Computed properties of Pd4InSn2Sb (Pmm2)

Pd4InSn2Sb was built from Au4In3Sb (Pmm2; itself a constructed crystal) by replacing 66.7% of the In by Sn in an ordered pattern, then replacing Au by Ni, then replacing Ni by Pd.

PBEsol: plane-wave DFT, gave the structure
HSE06: hybrid DFT, relaxed for itself
PET-OMat-S: machine-learned potential, relaxed for itself

Computing times, on virtual CPUs of a shared AMD EPYC server
Method | k-points | One run
PBEsol | 12×10×4 | 2.2 min on 1 CPU
r2SCAN | 12×10×4 | 2.4 min on 1 CPU
HSE06 | 10×8×3 | 1.7 min on 6 CPUs
PET-OMat-S | n/a | under 1 s on 1 CPU
PBEsol+DMFT (w2dynamics) | 10×8×4 | not given
One run is the wall time to compute the 8-atom cell from scratch, at fixed geometry with those k-points, plus any analysis of its bands, orbitals and charges, which differs between methods. DMFT's k-points and times are for primitive cells, which can have fewer atoms, and one run covers its bands and all the iterations of its loop.

A machine-learned potential finds that this structure, once disturbed, distorts and gains at least 7 meV per atom. HSE06 tends to make a metal's bands too wide and its moments too large, so a GGA is often nearer to measurement. The density of states is a broadened average over interpolated bands, and can be 20% or more from the value at the Fermi level itself.

{"space_group": "Pmm2 (No. 25)", "abc_angstrom": [3.369, 4.287, 10.292], "angles": [90, 90, 90], "sites": [["Sn", "1a", 0, 0, 0.7305], ["In", "1b", 0, 0.5, 0.4489], ["Sn", "1c", 0.5, 0, 0.2415], ["Sb", "1d", 0.5, 0.5, 0.9489], ["Pd", "1a", 0, 0, 0.0015], ["Pd", "1b", 0, 0.5, 0.1775], ["Pd", "1c", 0.5, 0, 0.5066], ["Pd", "1d", 0.5, 0.5, 0.6815]]}

Property | PBEsol | HSE06 | PET-OMat-S
Formation energy (eV/atom) | −0.466 | −0.570 | −0.430
Volume per atom (Å³) | 18.58 | 18.85 | 19.47
Bulk modulus (GPa) | 120 | 114 | 93
Density of states at E_F (states/eV per atom) | 0.40 | 0.29 | n/a
Shear modulus (GPa) | 30 | 29 | 21
Debye temperature from elasticity (K) | 221 | 218 | 186

It has no band gap in PBEsol. It has none in HSE06 either. Dynamical mean-field theory (PBEsol+DMFT in w2dynamics; U = 5.1 eV and J = 0.7 eV on Pd d; a static U of 2 eV on Sb p) describes the paramagnet at 600 K. Such results depend on U and J, and some true Mott insulators stay metals. The paramagnet is a Fermi liquid. It has a mass enhancement of 1.0 and no large unscreened d moment.

At 0 K, PBEsol finds no imaginary vibration at the zone centre, though PET-OMat-S finds it unstable, with imaginary vibration in a supercell of 64 atoms (down to 51i cm⁻¹).